Relaxed structures: TlAt

In TlAt, every Tl atom was replaced by In or Hg. Each began in the structure of TlAt, and the atoms and the lattice relaxed within its symmetry.

TlAt (Fm-3m), relaxed in r2SCAN (our DFT code):
{"group": "Fm-3m", "cell": {"a": 7.162}, "sites": [["At", "4b", 0, 0, 0.5], ["Tl", "4a", 0, 0, 0]]}

TlAt (Fm-3m), relaxed in PBEsol (VASP):
{"group": "Fm-3m", "cell": {"a": 6.977}, "sites": [["At", "4b", 0, 0, 0.5], ["Tl", "4a", 0, 0, 0]]}

TlAt (Fm-3m), relaxed in PBEsol+SOC (our DFT code):
{"group": "Fm-3m", "cell": {"a": 6.955}, "sites": [["At", "4b", 0, 0, 0.5], ["Tl", "4a", 0, 0, 0]]}

TlAt (Fm-3m), relaxed in LAK (VASP):
{"group": "Fm-3m", "cell": {"a": 7.32}, "sites": [["At", "4b", 0, 0, 0.5], ["Tl", "4a", 0, 0, 0]]}

TlAt (Fm-3m), relaxed in LDA (CP2K):
{"group": "Fm-3m", "cell": {"a": 6.907}, "sites": [["At", "4b", 0, 0, 0.5], ["Tl", "4a", 0, 0, 0]]}

InAt (Fm-3m), relaxed in r2SCAN (our DFT code):
{"group": "Fm-3m", "cell": {"a": 7.071}, "sites": [["At", "4b", 0, 0, 0.5], ["In", "4a", 0, 0, 0]]}

InAt (Fm-3m), relaxed in PBEsol (VASP):
{"group": "Fm-3m", "cell": {"a": 6.89}, "sites": [["At", "4b", 0, 0, 0.5], ["In", "4a", 0, 0, 0]]}

InAt (Fm-3m), relaxed in LAK (VASP):
{"group": "Fm-3m", "cell": {"a": 7.314}, "sites": [["At", "4b", 0, 0, 0.5], ["In", "4a", 0, 0, 0]]}

InAt (Fm-3m), relaxed in LDA (CP2K):
{"group": "Fm-3m", "cell": {"a": 6.822}, "sites": [["At", "4b", 0, 0, 0.5], ["In", "4a", 0, 0, 0]]}

HgAt (Fm-3m), relaxed in r2SCAN (our DFT code):
{"group": "Fm-3m", "cell": {"a": 6.612}, "sites": [["At", "4b", 0, 0, 0.5], ["Hg", "4a", 0, 0, 0]]}

HgAt (Fm-3m), relaxed in PBEsol (VASP):
{"group": "Fm-3m", "cell": {"a": 6.467}, "sites": [["At", "4b", 0, 0, 0.5], ["Hg", "4a", 0, 0, 0]]}

HgAt (Fm-3m), relaxed in PBEsol+SOC (our DFT code):
{"group": "Fm-3m", "cell": {"a": 6.503}, "sites": [["At", "4b", 0, 0, 0.5], ["Hg", "4a", 0, 0, 0]]}

HgAt (Fm-3m), relaxed in LAK (VASP):
{"group": "Fm-3m", "cell": {"a": 6.836}, "sites": [["At", "4b", 0, 0, 0.5], ["Hg", "4a", 0, 0, 0]]}

HgAt (Fm-3m), relaxed in HSE06 (our DFT code):
{"group": "Fm-3m", "cell": {"a": 6.608}, "sites": [["At", "4b", 0, 0, 0.5], ["Hg", "4a", 0, 0, 0]]}

HgAt (Fm-3m), relaxed in LDA (CP2K):
{"group": "Fm-3m", "cell": {"a": 6.432}, "sites": [["At", "4b", 0, 0, 0.5], ["Hg", "4a", 0, 0, 0]]}
